Relaxed point defects in LaNbN2 (R-3m)

Each is one defect in a periodic cell, named by the atoms that it adds and removes. Nearby atoms may have rearranged, and its site needn't be the most stable one. Unless it was free, the lattice is the bulk crystal's, which may come from another functional.

One N vacancy (La16N31Nb16), relaxed in r2SCAN:
63
Lattice="6.575 -3.7961 -5.7813 0 7.5922 -5.7813 6.575 3.7961 5.7813" pbc="T T T"
La 6.575 3.796 -11.47
N 6.575 1.921 -9.76
N 4.951 4.734 -9.76
N 8.199 4.734 -9.76
Nb 6.575 0.061 -8.665
Nb 3.34 5.664 -8.665
Nb 9.81 5.664 -8.665
La 6.575 1.888 -5.72
La 4.923 4.75 -5.72
La 8.227 4.75 -5.72
N 3.296 -0.003 -4.012
N 6.575 0.017 -4.032
N 9.854 -0.003 -4.012
N 4.93 2.846 -4.009
N 8.22 2.846 -4.009
N 1.646 2.856 -4.012
N 11.504 2.856 -4.012
N 3.302 5.686 -4.032
N 6.575 5.696 -4.009
N 9.848 5.686 -4.032
N 4.924 8.535 -4.012
N 8.226 8.535 -4.012
Nb 6.575 -1.733 -2.954
Nb 1.787 6.56 -2.954
Nb 11.363 6.56 -2.954
Nb 4.894 0.97 -2.888
Nb 8.256 0.97 -2.888
Nb 3.287 3.753 -2.888
Nb 9.863 3.753 -2.888
Nb 4.968 6.665 -2.888
Nb 8.182 6.665 -2.888
Nb 6.575 3.796 -2.835
N 4.932 -0.947 -1.751
N 8.218 -0.947 -1.751
N 3.287 1.898 -1.758
N 9.863 1.898 -1.758
N 1.645 4.745 -1.751
N 11.505 4.745 -1.751
N 3.289 7.591 -1.751
N 6.575 7.593 -1.758
N 9.861 7.591 -1.751
N 6.575 1.906 -1.749
N 4.938 4.741 -1.749
N 8.212 4.741 -1.749
La 3.283 0.003 -0.026
La 6.575 -0.004 -0.015
La 9.867 0.003 -0.026
La 1.644 2.842 -0.026
La 4.929 2.846 0.028
La 8.221 2.846 0.028
La 11.506 2.842 -0.026
La 3.284 5.696 -0.015
La 6.575 5.697 0.028
La 9.866 5.696 -0.015
La 4.936 8.543 -0.026
La 8.214 8.543 -0.026
N 6.575 3.796 1.752
Nb 6.575 1.941 2.897
Nb 4.968 4.724 2.897
Nb 8.182 4.724 2.897
N 4.944 2.854 4.027
N 8.206 2.854 4.027
N 6.575 5.68 4.027
